Relaxed surfaces of TlSb2Ni11Nb3 (P4/mmm)

Miller indices refer to the conventional cell with roughly a = 3.6 Å, c = 19.5 Å. A slab's termination, or an adsorbate's site, needn't be the most stable one. Unless it was free, the lattice is the bulk crystal's, which may come from another functional.

A (113) slab (15 Nb, 55 Ni, 10 Sb and 5 Tl atoms), relaxed in r2SCAN with the first 34 atoms held:
85
Lattice="5.114 0 0 2.557 21.0135 0 0 0 27.7928" pbc="T T F"
Ni 1.279 1.64 11.616
Ni 3.836 1.64 11.616
Ni 1.279 9.436 11.927
Ni 3.836 9.436 11.927
Sb 2.557 20.515 12.151
Nb 2.557 7.24 12.439
Ni 5.114 7.24 12.439
Sb 5.114 14.978 12.726
Ni 1.279 5.043 12.951
Ni 3.836 5.043 12.951
Ni 3.836 12.839 13.261
Ni 6.393 12.839 13.261
Ni 5.114 2.812 13.449
Nb 2.557 2.884 13.477
Tl 2.557 17.28 13.629
Ni 2.557 10.734 13.809
Nb 5.114 10.662 13.781
Ni 1.279 0.707 13.997
Ni 3.836 0.707 13.997
Ni 1.279 8.503 14.307
Ni 3.836 8.503 14.307
Sb 5.114 19.582 14.532
Ni 2.557 6.306 14.819
Nb 5.114 6.306 14.819
Sb 2.557 14.044 15.107
Ni 1.279 4.11 15.331
Ni 3.836 4.11 15.331
Ni 3.836 11.906 15.642
Ni 6.393 11.906 15.642
Ni 2.557 1.879 15.83
Nb 5.114 1.95 15.858
Tl 5.114 16.346 16.01
Nb 2.557 9.729 16.161
Ni 5.114 9.801 16.189
Sb 5.114 3.431 7.039
Tl 5.114 0.335 7.665
Nb 2.557 4.815 8.808
Ni 5.114 5.019 8.842
Sb 2.557 14.726 8.801
Ni 2.557 12.292 9.032
Nb 5.114 12.483 9.123
Ni 1.287 2.7 9.203
Ni 3.827 2.7 9.203
Ni 1.296 10.327 9.634
Ni 3.818 10.327 9.634
Sb 2.557 0.547 9.733
Tl 5.114 16.559 9.786
Nb 5.114 8.111 10.071
Ni 2.557 8.192 10.082
Ni 1.307 6.007 10.606
Ni 3.807 6.007 10.606
Ni 3.851 13.734 10.848
Ni 6.377 13.734 10.848
Ni 2.557 3.768 11.066
Nb 5.114 3.842 11.062
Nb 2.557 11.59 11.38
Ni 5.114 11.645 11.418
Ni 3.818 20.783 16.372
Ni 6.41 20.783 16.372
Ni 1.258 7.566 16.657
Ni 3.856 7.566 16.657
Nb 2.557 5.392 17.212
Ni 5.114 5.393 17.2
Sb 5.114 13.051 17.537
Ni 1.288 3.216 17.644
Ni 3.826 3.216 17.644
Ni 3.812 10.931 18.035
Ni 6.416 10.931 18.035
Nb 2.557 0.921 18.212
Ni 5.114 1.152 18.25
Sb 2.557 19.647 18.36
Ni 2.557 8.674 18.459
Nb 5.114 8.805 18.622
Ni 1.272 6.53 19.016
Ni 3.843 6.53 19.016
Ni 2.557 4.389 19.537
Nb 5.114 4.434 19.531
Tl 2.557 13.429 19.502
Ni 1.321 2.347 19.931
Ni 3.793 2.347 19.931
Ni 3.888 21.007 20.091
Ni 6.341 21.007 20.091
Sb 2.557 10.343 20.327
Ni 1.219 8.214 20.642
Ni 3.895 8.214 20.642

A (001) slab (3 Nb, 11 Ni, 2 Sb and 1 Tl atoms), relaxed in r2SCAN with the first 10 atoms held:
17
Lattice="3.6162 0 0 0 3.6162 0 0 0 31.8707" pbc="T T F"
Ni 1.808 0 11.658
Ni 0 1.808 11.658
Ni 1.808 1.808 13.418
Nb 0 0 13.495
Ni 1.808 0 15.314
Ni 0 1.808 15.314
Ni 0 0 17.172
Nb 1.808 1.808 17.172
Ni 1.808 0 19.03
Ni 0 1.808 19.03
Tl 0 0 7.465
Sb 1.808 1.808 9.84
Nb 0 0 20.853
Ni 1.808 1.808 20.91
Ni 1.808 0 22.68
Ni 0 1.808 22.68
Sb 1.808 1.808 24.476

A (112) slab (15 Nb, 55 Ni, 10 Sb and 5 Tl atoms), relaxed in r2SCAN with the first 34 atoms held:
85
Lattice="5.114 0 0 0 20.2206 0 0 0 27.3069" pbc="T T F"
Ni 0 3.892 11.389
Nb 2.557 3.967 11.408
Ni 1.279 9.645 11.571
Ni 3.836 9.645 11.571
Sb 2.557 15.242 11.712
Ni 1.279 1.866 12.18
Ni 3.836 1.866 12.18
Nb 0 7.524 12.338
Ni 2.557 7.524 12.338
Tl 0 17.634 12.338
Ni 1.279 13.181 12.495
Ni 3.836 13.181 12.495
Sb 2.557 20.026 12.963
Ni 1.279 5.402 13.105
Ni 3.836 5.402 13.105
Nb 2.557 11.08 13.268
Ni 0 11.155 13.287
Ni 2.557 3.246 13.862
Nb 0 3.32 13.882
Ni 1.279 8.998 14.045
Ni 3.836 8.998 14.045
Sb 0 14.595 14.186
Ni 1.279 1.219 14.654
Ni 3.836 1.219 14.654
Ni 0 6.877 14.812
Nb 2.557 6.877 14.812
Tl 2.557 16.987 14.812
Ni 1.279 12.534 14.969
Ni 3.836 12.534 14.969
Sb 0 19.379 15.437
Ni 1.279 4.756 15.579
Ni 3.836 4.756 15.579
Nb 0 10.434 15.741
Ni 2.557 10.508 15.761
Sb 2.557 2.923 7.451
Ni 2.557 8.774 7.514
Nb 0 8.899 7.541
Sb 0 14.531 7.925
Ni 1.302 6.78 8.196
Ni 3.812 6.78 8.196
Ni 0 12.139 8.287
Nb 2.557 12.334 8.419
Tl 2.557 20.153 8.535
Nb 0 4.66 8.94
Ni 2.557 4.793 8.965
Ni 1.299 10.263 9.13
Ni 3.815 10.263 9.13
Ni 1.28 2.584 9.686
Ni 3.834 2.584 9.686
Ni 0 8.108 9.842
Nb 2.557 8.14 9.876
Ni 1.299 13.788 9.997
Ni 3.815 13.788 9.997
Sb 0 0.516 10.442
Ni 1.261 6.038 10.677
Ni 3.853 6.038 10.677
Nb 0 11.747 10.764
Ni 2.557 11.786 10.825
Ni 0 2.646 16.323
Nb 2.557 2.673 16.402
Ni 1.3 8.349 16.451
Ni 3.814 8.349 16.451
Sb 2.557 13.893 16.726
Ni 1.263 0.586 17.148
Ni 3.851 0.586 17.148
Nb 0 6.245 17.278
Ni 2.557 6.219 17.343
Ni 1.252 11.85 17.465
Ni 3.862 11.85 17.465
Tl 0 16.831 17.643
Ni 1.328 4.139 18
Ni 3.786 4.139 18
Ni 0 9.621 18.162
Sb 2.557 18.839 18.216
Nb 2.557 9.827 18.267
Nb 0 2.131 18.738
Ni 2.557 2.091 18.814
Ni 1.326 7.663 18.835
Ni 3.788 7.663 18.835
Ni 1.255 0.234 19.617
Ni 3.859 0.234 19.617
Sb 0 11.582 19.765
Tl 2.557 13.523 20.025
Ni 1.339 9.477 20.334
Ni 3.775 9.477 20.334

A (101) slab (9 Nb, 33 Ni, 6 Sb and 3 Tl atoms), relaxed in r2SCAN with the first 21 atoms held:
51
Lattice="3.6162 0 0 0 19.8947 0 0 0 26.0005" pbc="T T F"
Ni 1.808 3.54 10.946
Ni 0 14.712 11.172
Nb 0 5.346 11.28
Sb 1.808 16.477 11.499
Ni 1.808 7.134 11.61
Ni 0 8.961 11.948
Ni 1.808 10.789 12.286
Sb 1.808 1.445 12.397
Nb 0 12.576 12.616
Ni 0 3.211 12.724
Ni 1.808 4.942 13.044
Ni 1.808 14.383 12.95
Ni 0 6.806 13.388
Nb 1.808 8.633 13.726
Tl 0 18.58 13.726
Ni 0 10.46 14.064
Ni 1.808 12.324 14.408
Ni 1.808 2.883 14.502
Ni 0 14.054 14.728
Nb 0 4.689 14.836
Sb 1.808 15.82 15.055
Ni 1.808 4.541 7.418
Nb 0 6.235 7.72
Ni 1.808 7.788 8.209
Ni 0 9.643 8.432
Sb 1.808 2.309 8.627
Ni 1.808 11.495 8.897
Ni 0 4.016 9.094
Nb 0 13.158 9.059
Ni 1.808 5.683 9.506
Ni 1.808 14.879 9.46
Ni 0 7.447 9.885
Nb 1.808 9.329 10.132
Tl 0 19.6 10.073
Ni 0 11.162 10.558
Ni 1.808 12.966 10.865
Ni 1.808 6.543 15.149
Ni 0 8.289 15.498
Ni 1.808 10.069 15.796
Nb 0 11.891 16.208
Sb 1.808 1.035 16.256
Ni 0 2.692 16.267
Ni 1.808 13.693 16.541
Ni 1.808 4.414 16.554
Ni 0 6.24 16.818
Nb 1.808 7.984 17.274
Ni 0 9.692 17.458
Ni 1.808 11.429 17.921
Tl 0 15.877 18.099
Ni 0 13.22 18.255
Sb 1.808 13.011 19.877

A (110) slab (12 Nb, 44 Ni, 8 Sb and 4 Tl atoms), relaxed in r2SCAN with the first 26 atoms held:
68
Lattice="5.114 0 0 0 19.5632 0 0 0 25.008" pbc="T T F"
Tl 0 0 11.226
Sb 2.557 2.473 11.226
Ni 2.557 6.028 11.226
Nb 0 6.105 11.226
Ni 0 9.782 11.226
Nb 2.557 9.782 11.226
Nb 0 13.458 11.226
Ni 2.557 13.535 11.226
Sb 2.557 17.091 11.226
Ni 1.279 4.268 12.504
Ni 3.836 4.268 12.504
Ni 1.279 7.924 12.504
Ni 3.836 7.924 12.504
Ni 1.279 11.64 12.504
Ni 3.836 11.64 12.504
Ni 1.279 15.295 12.504
Ni 3.836 15.295 12.504
Tl 2.557 0 13.783
Sb 0 2.473 13.783
Ni 0 6.028 13.783
Nb 2.557 6.105 13.783
Nb 0 9.782 13.783
Ni 2.557 9.782 13.783
Ni 0 13.535 13.783
Nb 2.557 13.458 13.783
Sb 0 17.091 13.783
Ni 1.302 15.048 7.492
Ni 3.812 15.048 7.492
Sb 0 4.144 7.64
Tl 2.557 2.1 7.894
Sb 0 16.933 8.529
Ni 0 6.299 8.74
Ni 0 13.446 8.717
Nb 2.557 6.102 8.761
Nb 0 9.732 8.807
Ni 2.557 9.792 8.785
Nb 2.557 13.372 8.753
Ni 1.289 4.311 9.919
Ni 3.825 4.311 9.919
Ni 1.256 11.595 9.946
Ni 3.858 11.595 9.946
Ni 1.303 15.275 9.946
Ni 3.811 15.275 9.946
Ni 1.298 7.944 9.965
Ni 3.816 7.944 9.965
Ni 1.253 7.935 14.989
Ni 3.861 7.935 14.989
Ni 1.259 11.635 14.986
Ni 3.855 11.635 14.986
Ni 1.297 4.268 15.055
Ni 3.817 4.268 15.055
Ni 1.282 15.254 15.073
Ni 3.832 15.254 15.073
Ni 2.557 6.257 16.309
Nb 2.557 9.748 16.297
Ni 2.557 13.302 16.343
Nb 0 13.457 16.308
Nb 0 6.017 16.358
Ni 0 9.78 16.419
Tl 0 17.523 17.058
Sb 2.557 3.93 17.301
Sb 2.557 15.528 17.32
Ni 1.267 11.593 17.436
Ni 3.847 11.593 17.436
Ni 1.231 7.977 17.458
Ni 3.883 7.977 17.458
Ni 1.235 5.83 18.437
Ni 3.879 5.83 18.437

A (203) slab (18 Nb, 66 Ni, 12 Sb and 6 Tl atoms), relaxed in r2SCAN with the first 51 atoms held:
102
Lattice="3.6162 0 0 0 40.6026 0 0 0 28.6601" pbc="T T F"
Ni 1.808 4.36 11.825
Nb 0 24.735 11.845
Tl 0 38.67 11.956
Nb 0 12.002 12.067
Ni 1.808 32.378 12.088
Ni 0 6.186 12.331
Ni 1.808 26.487 12.331
Ni 1.808 13.773 12.558
Sb 1.808 20.752 12.617
Ni 0 34.074 12.558
Nb 1.808 7.977 12.828
Ni 0 28.278 12.828
Sb 1.808 35.804 13.038
Ni 1.808 2.181 13.097
Ni 0 22.482 13.097
Ni 0 9.767 13.324
Ni 1.808 30.069 13.324
Nb 0 3.951 13.588
Ni 1.808 24.178 13.567
Tl 0 17.886 13.699
Ni 1.808 11.594 13.83
Nb 0 31.821 13.81
Ni 1.808 5.703 14.073
Ni 0 26.004 14.073
Ni 0 13.29 14.301
Ni 1.808 33.591 14.301
Sb 1.808 40.57 14.359
Ni 0 7.494 14.57
Nb 1.808 27.795 14.57
Ni 0 1.698 14.839
Sb 1.808 15.02 14.78
Ni 1.808 21.999 14.839
Ni 1.808 9.284 15.066
Ni 0 29.585 15.066
Ni 1.808 3.394 15.309
Nb 0 23.769 15.33
Tl 0 37.704 15.441
Nb 0 11.036 15.552
Ni 1.808 31.412 15.573
Ni 0 5.22 15.816
Ni 1.808 25.521 15.816
Ni 1.808 12.807 16.043
Ni 0 33.108 16.043
Sb 1.808 19.785 16.102
Nb 1.808 7.011 16.312
Ni 0 27.312 16.312
Sb 1.808 34.838 16.523
Ni 1.808 1.214 16.582
Ni 0 21.516 16.582
Ni 0 8.801 16.809
Ni 1.808 29.102 16.809
Sb 1.808 4.29 6.269
Tl 0 1.271 7.751
Ni 0 3.925 7.858
Sb 1.808 23.919 8.071
Ni 1.808 5.65 8.381
Ni 0 7.297 9.01
Nb 1.808 8.964 9.343
Ni 1.808 3.273 9.515
Tl 0 20.925 9.586
Ni 0 23.582 9.676
Ni 0 10.644 9.958
Nb 0 5 10.052
Ni 1.808 25.33 10.146
Ni 1.808 12.429 10.377
Ni 1.808 6.752 10.64
Ni 0 27.043 10.746
Sb 1.808 1.045 10.771
Ni 0 14.117 10.816
Sb 1.808 15.767 10.974
Ni 0 8.488 11.098
Nb 1.808 28.73 11.103
Ni 0 2.72 11.304
Ni 1.808 22.978 11.326
Ni 1.808 10.187 11.598
Ni 0 30.474 11.687
Nb 0 3.007 17.042
Ni 1.808 23.227 17.038
Tl 0 16.571 17.246
Ni 1.808 10.542 17.295
Nb 0 30.87 17.28
Ni 1.808 4.702 17.396
Ni 0 25 17.501
Ni 0 12.172 17.844
Ni 1.808 32.608 17.835
Ni 0 6.522 18.009
Nb 1.808 26.792 18.092
Ni 1.808 21.202 18.272
Ni 1.808 8.33 18.425
Sb 1.808 13.838 18.451
Ni 0 28.641 18.498
Nb 0 22.882 18.827
Nb 0 9.85 19.04
Ni 1.808 30.343 19.028
Ni 1.808 24.524 19.124
Ni 1.808 11.513 19.47
Ni 0 31.974 19.602
Ni 0 26.317 19.752
Ni 1.808 28.15 20.148
Sb 1.808 33.657 20.168
Nb 0 29.673 20.759
Ni 1.808 31.327 21.2

A (111) slab (15 Nb, 55 Ni, 10 Sb and 5 Tl atoms), relaxed in r2SCAN with the first 30 atoms held:
85
Lattice="5.114 0 0 2.557 19.7296 0 0 0 26.9808" pbc="T T F"
Ni 3.836 11.044 11.434
Ni 6.393 11.044 11.434
Sb 2.557 1.789 11.514
Ni 3.836 14.669 11.908
Ni 6.393 14.669 11.908
Ni 2.557 5.315 11.974
Nb 5.114 5.391 11.984
Nb 2.557 9.036 12.461
Ni 5.114 9.036 12.461
Nb 5.114 12.682 12.937
Ni 2.557 12.758 12.947
Ni 1.279 3.404 13.014
Ni 3.836 3.404 13.014
Sb 2.557 16.284 13.408
Ni 1.279 7.028 13.488
Ni 3.836 7.028 13.488
Tl 5.114 18.735 13.729
Sb 5.114 1.458 14.049
Ni 3.836 10.713 13.969
Ni 6.393 10.713 13.969
Ni 3.836 14.338 14.443
Ni 6.393 14.338 14.443
Ni 5.114 4.983 14.51
Nb 2.557 5.06 14.52
Ni 2.557 8.705 14.996
Nb 5.114 8.705 14.996
Ni 1.279 3.072 15.55
Ni 3.836 3.072 15.55
Nb 2.557 12.35 15.473
Ni 5.114 12.427 15.483
Sb 2.557 15.304 7.066
Ni 1.328 5.707 7.318
Ni 3.786 5.707 7.318
Ni 5.114 9.725 7.51
Nb 2.557 9.759 7.523
Ni 2.557 13.017 7.833
Nb 5.114 13.174 7.887
Tl 2.557 1.691 8.198
Sb 5.114 3.686 8.162
Ni 1.3 7.797 8.394
Ni 3.814 7.797 8.394
Ni 3.858 11.317 8.964
Ni 6.37 11.317 8.964
Ni 3.847 14.861 9.224
Ni 6.381 14.861 9.224
Nb 2.557 5.658 9.393
Ni 5.114 5.838 9.492
Ni 2.557 9.302 9.929
Nb 5.114 9.291 9.927
Nb 2.557 13.007 10.368
Ni 5.114 13.069 10.414
Ni 1.263 3.739 10.478
Ni 3.851 3.739 10.478
Sb 5.114 16.495 10.64
Tl 2.557 18.501 10.804
Ni 1.302 7.353 10.983
Ni 3.812 7.353 10.983
Ni 1.275 6.718 15.981
Ni 3.839 6.718 15.981
Sb 5.114 15.913 16.015
Ni 3.831 10.357 16.42
Ni 6.397 10.357 16.42
Sb 2.557 1.153 16.626
Tl 2.557 18.037 16.721
Ni 2.557 4.709 17.046
Ni 3.833 13.976 17.019
Ni 6.395 13.976 17.019
Nb 5.114 4.757 17.06
Nb 2.557 8.379 17.514
Ni 5.114 8.362 17.621
Nb 5.114 11.971 17.935
Ni 2.557 11.94 17.999
Ni 1.29 2.811 18.11
Ni 3.824 2.811 18.11
Ni 1.259 6.374 18.482
Ni 3.855 6.374 18.482
Sb 2.557 15.307 18.797
Ni 3.844 10.052 18.875
Ni 6.384 10.052 18.875
Nb 2.557 4.41 19.491
Ni 5.114 4.606 19.518
Ni 3.837 13.282 19.5
Ni 6.391 13.282 19.5
Tl 2.557 0.324 19.839
Sb 5.114 2.307 20.337

A (102) slab (12 Nb, 44 Ni, 8 Sb and 4 Tl atoms), relaxed in r2SCAN with the first 41 atoms held:
68
Lattice="3.6162 0 0 0 20.8573 0 0 0 31.0975" pbc="T T F"
Ni 0 10.291 11.642
Sb 1.808 0.438 11.855
Ni 1.808 6.178 12.049
Ni 1.808 12.068 12.299
Ni 0 2.123 12.478
Ni 0 7.921 12.694
Tl 0 18.349 12.694
Ni 0 13.719 12.909
Ni 1.808 3.773 13.088
Ni 1.808 9.664 13.338
Sb 1.808 15.403 13.532
Ni 0 5.551 13.745
Nb 0 11.369 13.968
Ni 1.808 1.496 14.174
Nb 1.808 7.294 14.389
Ni 1.808 13.092 14.605
Nb 0 3.219 14.811
Ni 0 9.037 15.034
Sb 1.808 20.042 15.247
Ni 1.808 4.924 15.441
Ni 1.808 10.814 15.691
Ni 0 0.869 15.869
Ni 0 6.667 16.085
Tl 0 17.096 16.085
Ni 0 12.465 16.301
Ni 1.808 2.52 16.48
Ni 1.808 8.41 16.73
Sb 1.808 14.149 16.924
Ni 0 4.297 17.137
Nb 0 10.115 17.36
Ni 1.808 0.242 17.565
Nb 1.808 6.04 17.781
Ni 1.808 11.838 17.997
Nb 0 1.965 18.202
Ni 0 7.783 18.426
Sb 1.808 18.788 18.639
Ni 1.808 3.67 18.833
Ni 1.808 9.56 19.083
Ni 0 20.472 19.261
Ni 0 5.413 19.477
Tl 0 15.842 19.477
Ni 1.808 4.59 7.37
Sb 1.808 2.179 7.976
Nb 0 6.117 8.027
Ni 1.808 7.477 8.821
Ni 0 3.666 8.931
Tl 0 20.678 9.204
Ni 0 9.202 9.325
Ni 1.808 5.162 9.704
Ni 1.808 10.949 10.099
Ni 0 6.786 10.415
Nb 0 12.554 10.546
Ni 1.808 2.772 10.628
Nb 1.808 8.6 10.973
Ni 1.808 14.182 11.239
Nb 0 4.454 11.391
Ni 0 11.158 19.73
Ni 1.808 1.362 19.834
Ni 1.808 7.08 20.067
Ni 0 3.135 20.428
Sb 1.808 12.767 20.421
Nb 0 8.774 20.783
Nb 1.808 4.778 21.173
Ni 1.808 10.467 21.455
Ni 0 6.411 21.668
Ni 1.808 8.037 22.415
Ni 0 9.766 22.969
Sb 1.808 9.411 24.527
